Relaxed structures: amorphous Al51B28Si21 oxide

A learned potential made each cell by melting and quenching, and DFT then relaxed it at 0 K.

A cell of the glass, with its volume free (Al19B11O61Si8), relaxed in r2SCAN+rVV10:
99
Lattice="10.7298 0 0 0 10.7298 0 0 0 10.7298" pbc="T T T"
B 1.549 4.385 0.242
O 8.498 1.168 0.281
O 3.512 1.932 0.316
O 5.364 7.472 0.335
Si 7.132 0.292 0.384
O 6.053 1.486 0.761
O 10.057 8.331 0.947
O 8.168 3.681 1.326
Si 4.643 1.732 1.426
O 2.199 4.358 1.427
Si 3.017 10.267 1.418
Si 8.852 2.203 1.498
O 1.564 0.08 1.611
O 10.447 2.241 1.581
O 7.18 9.976 1.611
Al 6.129 7.091 1.76
B 7.924 4.882 1.851
O 6.538 5.298 1.878
O 3.16 8.753 2.028
B 10.465 8.855 2.132
O 4.127 0.414 2.231
Al 0.269 0.835 2.426
O 4.589 3.045 2.402
O 8.829 5.723 2.41
O 9.88 10.102 2.544
O 8.24 1.511 2.849
Al 3.008 4.019 2.878
O 7.383 7.567 2.932
O 5.029 7.73 3.043
O 0.591 8.246 2.964
Al 8.162 10.479 2.998
Al 5.664 4.28 3.076
B 3.697 8.088 3.051
B 8.525 6.822 3.207
O 4.232 5.218 3.528
O 0.318 1.369 4.086
O 3.001 7.562 4.125
O 2.245 3.363 4.213
O 9.261 7.185 4.243
Al 6.215 8.451 4.311
O 6.64 3.964 4.396
O 7.34 9.805 4.435
Al 1.335 8.181 4.508
B 9.904 1.534 4.873
Al 4.224 6.364 4.89
O 4.799 9.425 4.893
O 9.092 0.556 5.216
Al 1.096 2.73 5.273
O 1.405 9.67 5.331
B 4.712 10.675 5.314
O 9.959 2.846 5.367
O 5.935 6.956 5.381
O 5.701 0.878 5.521
Al 7.443 0.4 5.795
O 0.744 6.935 5.768
O 3.523 0.521 5.855
Al 9.664 6.957 5.878
Al 6.41 3.518 6.007
O 3.129 5.723 6.086
O 8.893 5.461 6.38
Si 1.968 10.718 6.401
O 1.31 1.451 6.462
O 7.525 2.243 6.495
O 0.798 4.344 6.464
O 4.771 3.268 6.724
Al 9.74 3.956 6.729
Si 1.63 5.755 6.655
Al 7.197 6.471 6.743
O 8.515 7.858 6.84
Al 4.369 1.618 7.079
O 6.5 4.895 7.178
O 7.403 10.355 7.442
O 2.336 9.998 7.785
B 7.963 2.366 7.861
Al 4.901 4.661 7.967
O 6.481 7.6 8.048
O 5.192 0.391 8.089
O 9.025 3.154 8.097
O 1.535 6.137 8.193
Al 7.828 8.805 8.237
O 4.513 6.323 8.278
B 5.128 7.5 8.35
B 6.602 0.385 8.505
O 3.209 1.625 8.507
O 7.167 1.699 8.728
O 4.433 8.614 8.785
Al 3.702 10.344 8.811
O 4.383 3.818 9.369
O 0.02 7.696 9.496
Si 3.219 2.759 9.678
Si 1.209 6.63 9.719
O 8.664 8.661 9.741
O 6.693 10.317 9.712
O 1.807 3.491 9.936
B 9.807 8.26 10.314
O 2.488 7.239 10.424
Al 3.921 8.122 10.447
O 0.674 5.4 10.632
O 3.48 9.937 10.595

A cell of the glass, with its volume free (Al20B10O61Si8), relaxed in r2SCAN+rVV10:
99
Lattice="10.6692 0 0 0 10.6692 0 0 0 10.6692" pbc="T T T"
O 9.306 2.818 0.01
O 1.247 3.239 0.003
O 10.462 0.25 0.063
O 1.425 5.633 0.101
Al 8.936 10.079 0.054
O 3.42 4.078 0.158
O 7.269 4.752 0.347
Al 3.164 5.925 0.393
O 5.04 6.287 0.434
Al 1.513 10.074 0.393
O 9.165 8.471 0.609
Al 0.258 1.835 0.694
Al 4.768 2.851 0.664
O 3.402 9.621 0.674
B 1.146 4.521 0.78
O 6.57 2.198 0.863
O 0.88 8.613 1.047
B 6.715 0.863 1.166
O 5.723 0.021 1.321
O 8.069 0.411 1.337
O 1.77 0.938 1.279
Al 8.08 3.355 1.317
B 10.31 8.155 1.264
Al 6.185 5.62 1.505
O 5.334 4.206 2.017
Al 4.543 9.607 2.004
O 0.984 4.335 2.09
O 3.127 6.308 2.08
O 10.148 2.075 2.293
O 9.045 4.596 2.277
O 3.84 2.38 2.364
O 10.146 7.33 2.393
O 5.299 8.197 2.572
O 7.137 6.488 2.715
Al 2.659 1.091 2.776
Al 8.775 1.132 2.852
Al 8.882 6.21 2.933
O 7.757 2.54 3.092
Al 10.422 3.656 3.058
Si 4.389 3.669 3.284
B 2.678 5.83 3.26
O 3.77 10.454 3.383
O 3.196 4.613 3.743
Si 6.185 7.533 3.708
O 1.423 1.085 3.979
Al 0.453 7.495 3.954
O 8.921 0.036 4.107
O 1.822 6.502 4.067
O 5.358 3.254 4.449
O 0.711 9.132 4.406
O 9.688 6.42 4.522
O 7.232 8.457 4.479
Al 7.079 3.181 4.673
O 10.393 3.866 4.748
O 5.344 6.489 4.651
Si 1.161 10.562 5.045
O 7.926 4.648 5.086
Al 4.015 10.13 5.164
Si 9.462 5.009 5.42
O 4.709 8.564 5.439
B 9.245 10.654 5.393
B 4.564 7.175 5.598
O 5.611 0.173 5.688
O 10.474 0.323 5.946
O 7.103 2.002 5.949
Al 6.745 9.392 5.867
O 2.51 10.461 5.926
B 5.914 1.46 6.288
O 8.368 10.21 6.37
O 3.854 6.595 6.549
O 9.871 5.379 6.909
O 5.002 1.953 7.148
O 6.634 8.619 7.401
Al 2.623 6.809 7.748
B 0.228 5.003 7.775
O 1.406 5.611 7.788
O 1.992 8.397 7.819
Al 9.378 10.623 7.846
O 9.379 1.604 8.313
O 0.017 9.624 8.329
B 1.355 9.402 8.409
Al 4.373 2.486 8.624
O 7.963 3.829 8.625
O 10.573 3.965 8.626
O 2.745 3.141 8.705
O 6.234 5.865 8.774
Si 6.502 9.349 8.799
O 5.235 10.328 8.862
Si 9.327 3.025 9.002
O 7.983 10.062 9.197
O 3.639 6.741 9.302
O 2.122 10.24 9.328
Si 6.764 4.484 9.421
O 5.511 3.491 9.571
Si 5.257 6.863 9.596
O 6.087 8.207 9.894
Al 3.854 10.525 9.884
B 2.47 3.464 9.955
O 4.12 1.568 10.196

A cell of the glass, with its volume free (Al19B11O61Si8), relaxed in r2SCAN+rVV10:
99
Lattice="10.6884 0 0 0 10.6884 0 0 0 10.6884" pbc="T T T"
O 6.855 9.515 0.046
O 3.526 1.834 0.053
Si 10.672 9.382 0.198
B 6.953 2.654 0.337
O 8.976 5.802 0.311
O 1.454 8.784 0.304
Al 2.233 2.78 0.608
O 3.599 7.159 0.632
O 5.737 2.196 0.716
O 7.504 3.597 1.141
B 6.511 8.833 1.139
O 1.075 1.74 1.327
Al 8.903 7.229 1.331
Al 9.129 4.393 1.367
O 7.233 7.638 1.464
O 10.249 10.191 1.536
O 2.819 4.362 1.573
Al 2.306 8.014 1.59
Al 3.961 5.794 1.737
O 0.12 4.286 1.847
O 5.652 5.482 2.082
O 5.543 8.953 2.088
Si 0.007 0.942 2.195
O 9.253 1.798 2.303
O 1.522 6.479 2.311
Si 1.46 4.829 2.475
Al 5.939 7.28 2.746
Al 6.746 4.227 2.821
O 8.32 5.06 2.893
O 9.633 7.355 2.877
B 8.199 1.504 3.103
O 1.786 8.847 3.061
O 4.078 7.014 3.186
O 7.304 2.496 3.454
O 7.975 0.237 3.625
O 0.521 0.704 3.682
Al 0.553 7.467 3.709
O 1.868 4.343 3.951
O 6.921 7.04 4.22
Al 8.796 6.146 4.294
Al 1.205 9.966 4.325
O 5.642 3.975 4.408
B 6.944 10.571 4.456
O 10.55 6.028 4.707
Si 3.644 7.358 4.763
O 5.936 0.687 4.918
Al 6.3 2.398 4.934
O 2.067 7.001 4.921
O 0.107 8.722 4.91
O 6.883 9.34 5.077
Al 1.367 5.388 5.215
O 4.1 8.833 5.207
B 7.267 7.879 5.339
O 8.354 4.918 5.556
O 8.598 7.617 5.646
O 4.353 6.291 5.685
Al 5.018 4.777 5.888
O 1.805 10.412 5.901
Al 5.423 9.327 6.201
Al 10.031 8.265 6.391
O 6.952 2.825 6.469
O 3.845 3.749 6.603
O 6.381 7.778 6.586
Si 7.659 4.242 6.779
O 1.685 4.875 6.873
B 2.592 3.724 7.031
B 1.034 10.512 6.962
O 10.344 9.994 7.088
O 6.31 5.227 7.18
O 1.987 2.634 7.536
O 10.552 7.274 7.756
O 5.448 10.022 7.793
O 3.674 0.94 7.946
B 2.421 1.372 7.871
Si 6.487 6.78 7.92
O 1.365 0.5 8.077
O 8.513 4.076 8.147
Al 1.235 6.182 8.104
O 9.526 1.672 8.187
O 8.063 10.186 8.296
Si 9.543 0.059 8.371
O 7.956 6.807 8.52
B 4.272 10.532 8.642
O 2.634 6.839 8.671
O 5.354 7.157 8.953
Si 8.86 2.819 9.087
Al 6.596 10.229 9.2
O 0.112 5.383 9.253
O 3.662 9.477 9.278
Al 9.439 6.635 9.396
Al 3.778 7.746 9.528
O 5.256 0.636 9.674
O 10.322 10.399 9.708
O 7.582 2.199 9.884
B 0.336 4.161 9.865
O 1.557 3.706 10.001
O 9.862 3.418 10.246
B 4.803 1.533 10.606
O 9.68 8.078 10.618

A cell of the glass, with its volume free (Al19B11O61Si8), relaxed in r2SCAN+rVV10:
99
Lattice="10.5284 0 0 0 10.5284 0 0 0 10.5284" pbc="T T T"
O 3.566 4.642 0.049
O 4.494 1.305 0.059
Al 9.668 6.027 0.055
Si 0.508 3.333 0.207
O 2.987 8.93 0.448
B 5.386 0.418 0.505
O 5.238 9.574 0.468
O 0.009 7.4 0.613
Al 7.529 9.623 0.555
O 10.171 2.031 0.685
B 1.812 9.544 0.688
O 9.32 10.123 0.806
O 6.681 0.679 0.988
Al 7.152 2.422 1.155
Al 2.684 4.652 1.543
O 7.944 8.203 1.511
O 8.876 5.49 1.636
O 5.633 3.177 1.662
O 0.9 4.146 1.654
Al 9.942 8.616 1.675
O 3.293 2.976 1.886
O 1.164 9.384 1.914
B 4.56 2.771 2.34
O 2.899 6.146 2.288
Al 7.781 6.711 2.356
O 7.858 2.489 2.722
O 6.146 6.239 2.681
Al 10.162 4.887 2.759
O 3.312 0.13 3.33
O 0.501 6.196 3.415
O 9.692 8.526 3.408
Al 1.973 9.518 3.486
O 4.676 2.089 3.618
B 5.964 5.307 3.579
Si 2.042 6.507 3.599
O 8.74 0.543 3.73
B 8.02 1.637 3.749
O 4.737 4.68 3.912
B 3.492 1.266 3.995
O 8.462 6.487 4.083
O 2.394 7.985 4.088
O 9.369 4.205 4.185
O 6.939 4.633 4.331
B 9.072 7.755 4.526
O 0.797 10.358 4.551
Al 5.87 3.137 4.698
B 8.385 5.13 4.709
O 2.552 5.339 4.695
Al 9.492 9.858 4.697
B 3.89 5.385 4.831
O 7.907 8.692 4.856
O 2.666 1.716 4.987
O 7.235 1.946 4.981
O 0.028 2.194 5.228
Si 1.191 1.168 5.468
O 10.044 7.97 5.571
O 4.501 6.235 5.665
Al 9.745 3.53 6.008
O 4.964 3.292 6.14
O 8.57 5.03 6.098
Al 6.822 8.596 6.214
O 9.15 0.097 6.429
O 4.983 8.469 6.544
Al 7.634 1.168 6.622
O 2.36 7.684 6.84
O 6.58 10.261 6.815
Si 3.911 7.207 6.888
Al 0.604 7.639 6.908
O 1.159 0.505 6.988
O 0.499 3.943 7.08
O 4.167 0.986 7.282
O 8.638 2.571 7.298
O 7.727 7.53 7.257
Si 4.823 2.425 7.466
Al 4.929 9.996 7.529
O 10.408 6.171 7.58
Si 10.295 10.504 7.623
B 0.799 5.067 7.724
Al 8.421 5.895 7.679
O 6.414 2.095 7.91
O 10.268 8.888 8.024
O 4.373 6.417 8.208
O 7.349 4.663 8.322
O 1.933 5.303 8.386
Si 7.618 3.128 8.531
O 4.145 3.322 8.643
Al 8.569 8.277 8.663
O 9.825 0.77 8.939
Al 3.537 5.076 8.884
O 4.187 9.276 8.907
O 8.649 6.68 9.345
O 7.597 9.455 9.381
O 10.216 4.468 9.959
O 1.829 2.717 10.099
O 7.722 2.75 10.085
B 4.093 9.218 10.221
O 1.229 10.422 10.347
Al 3.556 2.787 10.351
Si 10.288 0.596 10.486

A cell of the glass, with its volume free (Al20B10O61Si8), relaxed in r2SCAN+rVV10:
99
Lattice="10.6694 0 0 0 10.6694 0 0 0 10.6694" pbc="T T T"
O 2.081 4.239 0.097
O 9.183 0.893 0.249
O 7.965 6.19 0.349
Al 5.67 0.743 0.446
Al 1.103 2.846 0.367
Al 6.408 3.603 0.398
O 8.487 8.526 0.505
O 1.86 1.308 0.662
O 4.939 4.382 0.926
O 4.187 10.568 0.879
B 8.364 7.306 1.048
O 2.247 9.199 1.084
Al 1.479 7.577 1.218
Al 4.046 8.601 1.237
Si 2.624 0.142 1.423
O 7.678 3.201 1.435
Al 8.974 2.136 1.519
O 6.941 0.104 1.558
O 10.595 3.085 1.73
O 3.076 6.877 1.733
B 4.449 3.616 1.888
O 4.875 2.313 2.077
O 8.658 7.089 2.396
O 0.316 7.647 2.468
O 3.597 4.286 2.842
Si 3.873 5.992 2.815
B 6.811 10.304 2.845
O 5.445 6.145 2.929
O 4.46 8.666 2.947
O 2.633 0.336 3.015
B 9.764 7.599 3.012
O 9.158 1.342 3.063
B 10.637 3.271 3.123
O 7.635 9.558 3.519
O 5.548 10.664 3.505
B 10.295 1.036 3.664
Al 5.147 1.701 3.725
O 0.61 2.139 3.808
O 10.035 4.228 3.758
B 4.714 9.512 3.939
O 0.082 10.544 4.103
O 3.123 6.067 4.321
O 9.596 8.058 4.338
Al 2.155 1.288 4.404
Al 6.35 5.938 4.397
O 3.673 2.228 4.495
O 6.472 2.315 4.617
Al 3.59 3.998 4.802
O 7.671 4.716 4.869
O 1.722 8.267 4.94
Al 7.898 8.547 4.918
Al 0.225 9.116 5.001
O 5.25 4.6 5.114
O 6.664 7.414 5.121
Si 1.918 6.731 5.222
O 4.376 9.506 5.231
Al 9.505 4.931 5.304
O 0.626 5.777 5.276
Si 6.576 3.625 5.515
O 1.777 0.733 5.967
O 2.449 3.861 6.032
O 9.089 6.33 6.355
O 8.322 9.375 6.388
O 10.187 3.89 6.631
Al 1.145 4.685 6.709
O 2.318 6.423 6.813
O 0.142 9.528 6.804
Al 4.132 9.196 6.89
O 6.629 3.54 7.074
Si 1.425 10.629 7.309
B 9.185 6.548 7.64
O 4.25 7.496 7.6
Si 9.332 9.236 7.605
O 2.706 9.741 7.695
O 6.316 0.999 7.826
B 3.246 6.598 7.809
O 5.54 9.433 7.987
O 9.466 7.744 8.236
Al 9.868 3.805 8.41
O 0.679 0.754 8.455
O 8.66 2.41 8.475
Al 6.878 2.563 8.495
O 0.844 4.896 8.467
B 6.186 10.556 8.493
O 8.961 5.46 8.598
O 6.785 6.896 8.712
O 9.046 10.214 8.871
O 3.163 5.923 8.971
Al 5.422 7.893 8.969
Al 9.837 1.253 9.238
Si 7.583 5.782 9.504
O 6.919 4.323 9.553
Si 1.778 5.43 9.735
O 10.601 2.85 9.758
O 6.559 10.355 9.853
O 5.967 2.16 10.136
O 1.107 6.708 10.452
O 4.866 8.036 10.548
Al 8.186 10.109 10.612

A cell of the glass, with its volume free (Al19B11O61Si8), relaxed in r2SCAN+rVV10:
99
Lattice="10.4437 0 0 0 10.4437 0 0 0 10.4437" pbc="T T T"
O 3.285 8.066 0.095
O 5.022 9.958 0.149
B 9.896 3.015 0.461
O 0.605 3.717 0.484
Si 4.793 8.372 0.482
Al 1.657 7.692 0.576
Al 7.205 3.023 0.706
O 1.4 5.975 0.654
O 7.219 1.225 0.758
O 9.805 1.717 0.822
O 4.735 4.971 0.783
B 0.936 4.866 1.148
O 2.695 0.121 1.26
Si 8.632 0.807 1.544
O 7.145 6.298 1.455
O 8.916 9.71 1.453
O 5.303 8.088 1.975
O 1.264 8.496 2.064
O 6.575 3.387 2.297
Al 5.065 4.363 2.42
O 0.818 4.746 2.611
Si 2.079 9.781 2.561
O 3.432 3.694 2.694
O 9.027 4.016 2.739
Si 6.237 6.946 2.696
O 8.561 1.49 3.017
O 5.353 5.789 3.323
B 10.068 4.529 3.378
O 2.659 6.477 3.517
Al 2.336 4.809 3.56
O 1.363 0.211 3.7
Al 7.766 3.16 3.65
O 7.088 7.634 3.845
O 3.163 8.838 3.808
O 4.024 0.965 4.108
Al 3.701 2.597 4.096
O 7.113 0.061 4.184
B 8.245 0.827 4.344
B 2.868 7.525 4.301
O 5.183 3.424 4.474
O 10.166 4.82 4.689
Al 6.837 8.989 4.845
O 9.406 0.089 4.903
O 2.39 3.627 4.908
O 7.425 4.451 4.989
Al 3.881 10.009 5.04
O 7.987 2.095 5.121
Al 0.858 0.295 5.388
Si 5.955 4.099 5.688
O 2.815 7.382 5.669
O 5.32 9.221 5.787
Al 8.927 4.85 5.922
O 0.822 1.896 6.056
O 8.211 8.686 6.054
B 9.128 9.919 6.178
O 2.59 10.319 6.229
Si 1.799 3.099 6.396
O 5.4 5.363 6.421
O 8.73 6.4 6.672
B 7.937 7.468 6.746
O 10.441 9.668 6.715
O 6.007 2.896 6.906
O 8.333 0.412 6.969
Al 7.723 2.159 6.959
O 0.855 4.23 7.074
O 3.153 2.83 7.209
O 8.574 3.733 7.317
Si 2.784 7.278 7.278
O 6.713 7.47 7.375
Al 5.474 8.869 7.586
B 2.773 9.96 7.638
O 4.325 7.343 7.791
O 2.039 8.617 7.792
B 0.879 5.264 7.985
O 1.99 6.072 7.953
Al 5.585 6.07 7.995
Al 4.601 2.927 8.144
O 4.094 9.882 8.119
B 8.004 0.157 8.357
Al 0.556 9.571 8.445
O 6.737 9.826 8.583
O 1.987 0.262 8.719
O 7.494 1.523 8.706
O 4.605 4.68 8.815
Al 8.72 4.659 8.828
O 10.261 5.443 8.787
O 9.204 10.073 9.039
O 7.185 5.568 9.156
O 4.519 1.597 9.365
Al 6.106 0.715 9.716
O 5.776 7.468 9.934
O 0.543 8.562 9.932
Al 3.383 0.246 9.987
O 6.027 3.388 9.999
B 5.093 4.388 10.103
O 8.493 7.547 10.063
Si 7.189 6.738 10.343
O 8.729 3.644 10.376
Al 9.356 8.944 10.427
